Relaxed structures from a DFT study of the Σ11 (441)/(-2-25)[1-10] asymmetric tilt grain boundary in rock-salt MgO

They can include metastable forms and reference structures, such as a clean host or a free molecule. Learned potentials proposed many of the starting structures, and made any amorphous part.

One form of the boundary (82 Mg and 82 O atoms), relaxed in r2SCAN:
164
Lattice="2.9725 0 0 0 17.0758 0 0 -0.6997 31.8955" pbc="T T T"
Mg 0 0 0
O 1.486 8.538 0
Mg 1.486 6.48 0.381
O 0 15.01 0.385
O 1.486 4.399 0.722
Mg 0 12.937 0.733
Mg 1.486 2.322 1.078
O 0 10.869 1.088
O 1.486 0.246 1.472
Mg 0 8.793 1.469
O 0 6.737 1.84
Mg 1.486 15.262 1.856
Mg 0 4.679 2.182
O 1.486 13.195 2.201
O 0 2.584 2.53
Mg 1.486 11.107 2.521
O 1.486 9.061 2.911
Mg 0 0.501 2.951
Mg 1.486 7.019 3.327
O 0 15.496 3.354
O 1.486 4.941 3.632
Mg 0 13.451 3.663
Mg 1.486 2.839 3.952
O 0 11.411 4.002
O 1.486 0.76 4.387
Mg 0 9.31 4.445
O 0 7.258 4.824
Mg 1.486 15.794 4.844
Mg 0 5.225 5.082
O 1.486 13.593 5.173
Mg 1.486 11.53 5.34
O 0 3.148 5.384
O 1.486 9.659 5.75
Mg 0 1.045 5.921
Mg 1.486 7.758 6.344
O 0 16.012 6.324
O 1.486 5.287 6.584
Mg 1.486 3.293 6.692
Mg 0 13.996 6.66
O 1.486 1.476 7.189
O 0 7.725 7.853
O 1.486 13.562 7.93
Mg 1.486 16.62 7.892
Mg 0 5.705 7.954
Mg 1.486 8.805 8.948
O 0 0.082 9.085
O 1.486 5.421 9.331
Mg 0 13.854 9.398
Mg 1.486 1.448 9.673
O 0 10.007 9.713
O 1.486 14.916 10.242
Mg 0 6.459 10.311
O 0 2.73 10.375
Mg 1.486 11.23 10.466
O 1.486 7.753 10.823
Mg 0 16.226 10.837
Mg 1.486 4.021 10.974
O 0 12.546 11.044
O 1.486 0.442 11.588
Mg 0 9.003 11.579
O 0 5.363 11.928
Mg 1.486 13.908 11.943
Mg 0 1.728 12.246
O 1.486 10.274 12.297
Mg 1.486 6.619 12.717
O 0 15.155 12.704
O 1.486 3.027 12.987
Mg 0 11.563 13.03
O 0 7.936 13.386
Mg 1.486 16.479 13.386
Mg 0 4.276 13.701
O 1.486 12.829 13.726
O 0 0.69 14.125
Mg 1.486 9.23 14.133
O 1.486 5.606 14.488
Mg 0 14.16 14.502
Mg 1.486 1.969 14.824
O 0 10.515 14.848
Mg 0 6.883 15.226
O 1.486 15.426 15.23
O 0 3.28 15.579
Mg 1.486 11.824 15.6
Mg 0 -0.35 15.948
O 1.486 8.188 15.948
Mg 1.486 4.552 16.296
O 0 13.096 16.317
O 1.486 0.95 16.666
Mg 0 9.493 16.67
O 0 5.861 17.048
Mg 1.486 14.407 17.071
Mg 0 2.216 17.394
O 1.486 10.77 17.407
Mg 1.486 7.146 17.763
O 0 15.686 17.77
O 1.486 3.547 18.17
Mg 0 12.1 18.194
Mg 1.486 -0.103 18.509
O 0 8.44 18.509
Mg 0 4.814 18.865
O 1.486 13.349 18.908
O 0 1.221 19.191
Mg 1.486 9.757 19.179
O 1.486 6.102 19.599
Mg 0 14.648 19.65
Mg 1.486 2.468 19.953
O 0 11.013 19.967
Mg 0 7.373 20.317
O 1.486 15.934 20.307
O 0 3.83 20.851
Mg 1.486 12.355 20.922
Mg 0 0.15 21.058
O 1.486 8.623 21.072
Mg 1.486 5.146 21.429
O 0 13.646 21.521
Mg 0 9.918 21.584
O 1.486 1.46 21.654
O 0 6.369 22.182
Mg 1.486 14.928 22.222
Mg 0 2.522 22.497
O 1.486 10.955 22.565
O 0 16.294 22.81
Mg 1.486 7.571 22.947
Mg 0 10.671 23.942
Mg 1.486 -0.244 24.004
O 1.486 2.814 23.966
O 0 8.651 24.043
O 1.486 14.9 24.707
Mg 0 2.381 25.236
Mg 1.486 13.083 25.203
O 1.486 11.089 25.311
O 0 0.364 25.571
Mg 1.486 8.618 25.552
Mg 0 15.331 25.975
O 1.486 6.718 26.145
O 0 13.229 26.512
Mg 1.486 4.846 26.555
O 1.486 2.783 26.723
Mg 0 11.151 26.814
Mg 1.486 0.582 27.052
O 0 9.118 27.071
Mg 0 7.066 27.451
O 1.486 15.616 27.508
O 0 4.965 27.894
Mg 1.486 13.537 27.944
Mg 0 2.925 28.233
O 1.486 11.435 28.264
O 0 0.88 28.542
Mg 1.486 9.357 28.569
Mg 0 15.876 28.944
O 1.486 7.315 28.985
Mg 1.486 5.269 29.374
O 0 13.793 29.365
O 1.486 3.181 29.694
Mg 0 11.697 29.714
Mg 1.486 1.114 30.039
O 0 9.639 30.056
Mg 0 7.584 30.426
O 1.486 16.13 30.423
O 0 5.507 30.808
Mg 1.486 14.054 30.817
Mg 0 3.439 31.163
O 1.486 11.977 31.173
O 0 1.366 31.51
Mg 1.486 9.896 31.514

One form of the boundary (80 Mg and 80 O atoms), relaxed in r2SCAN:
160
Lattice="2.9725 0 0 0 17.0758 0 0 4.9788 31.1135" pbc="T T T"
O 0.743 11.763 0.132
Mg 2.229 3.24 0.257
Mg 0.743 9.704 0.526
O 2.229 1.175 0.572
O 0.743 7.634 0.937
Mg 2.229 16.173 0.885
O 2.229 14.08 1.213
Mg 0.743 5.56 1.342
Mg 2.229 12.032 1.599
O 0.743 3.508 1.714
Mg 0.743 1.416 2.04
O 2.229 9.967 1.995
O 0.743 16.406 2.319
Mg 2.229 7.897 2.402
Mg 0.743 14.352 2.631
O 2.229 5.835 2.831
O 0.743 12.307 3.075
Mg 2.229 3.723 3.21
Mg 0.743 10.258 3.444
O 2.229 1.671 3.488
Mg 2.229 16.697 3.827
O 0.743 8.151 3.862
O 2.229 14.576 4.113
Mg 0.743 6.073 4.272
Mg 2.229 12.577 4.552
O 0.743 4.052 4.673
O 2.229 10.57 4.89
Mg 0.743 1.737 5.014
O 0.743 16.812 5.172
Mg 2.229 8.524 5.324
Mg 0.743 14.932 5.385
O 2.229 6.312 5.91
Mg 2.229 4.185 6.122
O 0.743 13.058 6.088
O 2.229 2.191 6.38
Mg 0.743 10.684 6.398
O 0.743 8.726 6.638
Mg 0.743 6.913 7.093
Mg 2.229 13.088 7.629
Mg 0.743 2.082 7.701
O 2.229 11.082 7.727
O 0.743 4.411 7.782
O 0.743 14.091 8.745
Mg 2.229 5.25 8.812
Mg 0.743 10.837 9.118
O 2.229 2.063 9.18
O 0.743 6.755 9.233
Mg 2.229 15.296 9.569
Mg 0.743 3.111 10.035
Mg 2.229 8.024 10.104
O 2.229 11.811 10.138
O 0.743 16.543 10.269
O 2.229 4.473 10.633
O 0.743 9.33 10.71
Mg 0.743 13.062 10.669
Mg 2.229 17.849 10.801
Mg 0.743 5.725 11.361
O 2.229 14.308 11.425
O 0.743 2.115 11.743
Mg 2.229 10.697 11.716
O 2.229 7.036 11.95
Mg 0.743 15.596 12.106
Mg 2.229 3.362 12.493
O 0.743 11.938 12.544
Mg 0.743 8.322 12.73
O 2.229 16.861 12.845
O 0.743 4.704 13.157
Mg 2.229 13.241 13.219
O 2.229 9.583 13.452
Mg 0.743 18.127 13.516
Mg 2.229 5.978 13.905
O 0.743 14.528 13.979
O 2.229 2.368 14.286
Mg 0.743 10.913 14.279
O 0.743 7.275 14.559
Mg 2.229 15.819 14.656
Mg 0.743 3.65 15.024
O 2.229 12.197 15.072
Mg 2.229 8.564 15.325
O 0.743 17.107 15.401
O 2.229 4.948 15.712
Mg 0.743 13.491 15.789
O 0.743 9.858 16.042
Mg 2.229 18.404 16.09
Mg 0.743 6.235 16.457
O 2.229 14.78 16.555
Mg 2.229 11.141 16.835
O 0.743 19.687 16.828
O 2.229 7.527 17.134
Mg 0.743 16.076 17.209
Mg 2.229 3.928 17.597
O 0.743 12.472 17.662
Mg 0.743 8.814 17.894
O 2.229 17.351 17.957
O 0.743 5.194 18.269
Mg 2.229 13.732 18.384
O 2.229 10.117 18.569
Mg 0.743 18.693 18.621
Mg 2.229 6.459 19.008
O 0.743 15.019 19.164
Mg 0.743 11.358 19.397
O 2.229 19.94 19.371
O 0.743 7.747 19.689
Mg 2.229 16.329 19.753
Mg 0.743 4.206 20.312
Mg 2.229 8.992 20.444
O 2.229 12.725 20.403
O 0.743 17.581 20.481
O 2.229 5.511 20.845
O 0.743 10.244 20.976
Mg 0.743 14.03 21.009
Mg 2.229 18.943 21.079
Mg 0.743 6.759 21.544
O 2.229 15.299 21.881
O 0.743 19.992 21.933
Mg 2.229 11.217 21.996
Mg 0.743 16.805 22.301
O 2.229 7.963 22.369
O 2.229 17.643 23.331
O 0.743 10.973 23.387
Mg 2.229 19.972 23.413
Mg 0.743 8.966 23.485
Mg 2.229 15.141 24.021
O 2.229 13.328 24.476
Mg 2.229 11.371 24.716
O 0.743 19.863 24.733
O 2.229 8.997 25.025
Mg 0.743 17.869 24.992
O 0.743 15.743 25.204
Mg 2.229 7.122 25.728
Mg 0.743 13.531 25.79
O 2.229 5.242 25.942
Mg 2.229 20.318 26.099
O 0.743 11.485 26.224
O 2.229 18.002 26.441
Mg 0.743 9.477 26.561
Mg 2.229 15.981 26.842
O 0.743 7.478 27.001
Mg 0.743 5.358 27.287
O 2.229 13.904 27.252
O 0.743 20.384 27.626
Mg 2.229 11.797 27.669
Mg 0.743 18.332 27.904
O 2.229 9.747 28.038
O 0.743 16.22 28.283
Mg 2.229 7.703 28.483
Mg 0.743 14.158 28.711
O 2.229 5.649 28.794
O 0.743 12.087 29.118
Mg 2.229 20.638 29.074
O 2.229 18.547 29.4
Mg 0.743 10.023 29.515
Mg 2.229 16.495 29.772
O 0.743 7.974 29.901
Mg 0.743 5.882 30.228
O 2.229 14.42 30.177
O 0.743 20.88 30.542
Mg 2.229 12.351 30.587
Mg 0.743 18.815 30.857
O 2.229 10.292 30.981

One form of the boundary (82 Mg and 82 O atoms), relaxed in r2SCAN:
164
Lattice="2.9725 0 0 0 17.0758 0 0 4.4177 31.3761" pbc="T T T"
O 0.743 11.778 0.125
Mg 2.229 3.245 0.202
Mg 0.743 9.704 0.532
O 2.229 1.167 0.564
O 0.743 7.618 0.938
Mg 2.229 16.156 0.894
O 2.229 14.108 1.238
Mg 0.743 5.567 1.324
Mg 2.229 12.036 1.624
O 0.743 3.495 1.704
Mg 0.743 1.425 1.999
O 2.229 9.96 1.971
O 0.743 16.437 2.345
Mg 2.229 7.9 2.405
Mg 0.743 14.335 2.742
O 2.229 5.793 2.852
O 0.743 12.311 3.047
Mg 2.229 3.756 3.148
Mg 0.743 10.259 3.445
O 2.229 1.684 3.482
O 0.743 8.111 3.838
Mg 2.229 16.633 3.76
O 2.229 14.643 4.174
Mg 0.743 6.098 4.298
Mg 2.229 12.561 4.589
O 0.743 3.974 4.709
O 2.229 10.522 4.825
Mg 0.743 1.907 4.887
O 0.743 16.958 5.234
Mg 2.229 8.55 5.318
Mg 0.743 14.823 5.751
O 2.229 6.267 5.928
O 0.743 12.852 5.989
Mg 2.229 4.238 6.152
O 2.229 2.006 6.441
Mg 0.743 10.719 6.382
Mg 2.229 17.046 6.519
O 0.743 8.714 6.595
O 2.229 15.261 7.106
Mg 0.743 6.944 7.151
Mg 2.229 13.114 7.569
O 0.743 4.311 7.727
O 2.229 11.078 7.689
Mg 0.743 2.292 7.82
Mg 2.229 5.16 8.904
O 0.743 13.616 8.928
Mg 0.743 10.975 9.045
O 2.229 1.987 9.203
O 0.743 6.608 9.232
Mg 2.229 15.019 9.383
Mg 0.743 2.91 10.245
Mg 2.229 7.854 10.318
O 2.229 11.483 10.27
O 0.743 16.31 10.252
O 2.229 4.28 10.707
Mg 0.743 12.804 10.808
Mg 2.229 17.535 10.869
O 0.743 8.99 11.023
O 2.229 14.044 11.54
Mg 0.743 5.479 11.564
O 0.743 1.86 11.848
Mg 2.229 10.392 11.835
O 2.229 6.728 12.114
Mg 0.743 15.301 12.126
Mg 2.229 3.082 12.672
O 0.743 11.662 12.678
Mg 0.743 8.072 12.906
O 2.229 16.607 12.897
O 0.743 4.406 13.298
Mg 2.229 12.956 13.322
O 2.229 9.3 13.636
Mg 0.743 17.828 13.617
Mg 2.229 5.717 14.082
O 0.743 14.264 14.087
O 2.229 2.085 14.413
Mg 0.743 10.635 14.41
O 0.743 6.977 14.718
Mg 2.229 15.521 14.731
Mg 0.743 3.375 15.183
O 2.229 11.922 15.19
Mg 2.229 8.297 15.488
O 0.743 16.837 15.499
O 2.229 4.657 15.877
Mg 0.743 13.196 15.888
O 0.743 9.571 16.186
Mg 2.229 18.118 16.193
Mg 0.743 5.972 16.645
O 2.229 14.516 16.658
Mg 2.229 10.858 16.966
O 0.743 19.408 16.963
O 2.229 7.23 17.289
Mg 0.743 15.777 17.294
O 0.743 12.193 17.74
Mg 2.229 3.666 17.759
Mg 0.743 8.538 18.054
O 2.229 17.088 18.078
O 0.743 4.886 18.479
Mg 2.229 13.421 18.47
O 2.229 9.832 18.699
Mg 0.743 18.411 18.704
Mg 2.229 6.192 19.25
O 0.743 14.765 19.262
Mg 0.743 11.101 19.541
O 2.229 19.634 19.528
O 0.743 7.449 19.836
Mg 2.229 16.015 19.812
O 2.229 12.503 20.353
Mg 0.743 3.959 20.508
Mg 2.229 8.69 20.569
O 0.743 17.214 20.669
O 2.229 5.183 21.124
O 0.743 10.011 21.106
Mg 0.743 13.64 21.058
Mg 2.229 18.584 21.132
Mg 0.743 6.474 21.994
O 2.229 14.886 22.144
O 0.743 19.506 22.173
Mg 2.229 10.518 22.331
O 2.229 7.878 22.448
Mg 0.743 16.333 22.472
O 2.229 17.182 23.649
Mg 2.229 19.201 23.556
O 0.743 10.415 23.687
Mg 0.743 8.379 23.808
Mg 2.229 14.55 24.225
O 0.743 6.233 24.27
O 2.229 12.779 24.782
Mg 0.743 4.448 24.857
O 0.743 19.488 24.935
Mg 2.229 10.775 24.995
Mg 0.743 17.255 25.225
O 2.229 8.642 25.387
O 0.743 15.227 25.449
Mg 2.229 6.671 25.625
O 2.229 4.536 26.142
Mg 0.743 12.943 26.058
Mg 2.229 19.587 26.489
O 0.743 10.971 26.551
O 2.229 17.52 26.667
Mg 0.743 8.932 26.787
Mg 2.229 15.395 27.078
O 0.743 6.85 27.202
O 2.229 13.382 27.538
Mg 0.743 4.86 27.616
Mg 2.229 11.234 27.931
O 0.743 19.809 27.894
Mg 0.743 17.738 28.228
O 2.229 9.182 28.329
O 0.743 15.7 28.524
Mg 2.229 7.158 28.634
O 2.229 5.057 29.031
Mg 0.743 13.594 28.971
O 0.743 11.533 29.405
Mg 2.229 20.068 29.377
O 2.229 17.998 29.672
Mg 0.743 9.457 29.752
O 0.743 7.385 30.138
Mg 2.229 15.926 30.052
O 2.229 13.875 30.438
Mg 0.743 5.338 30.482
Mg 2.229 11.789 30.844
O 0.743 20.326 30.812
Mg 0.743 18.248 31.174
O 2.229 9.715 31.252
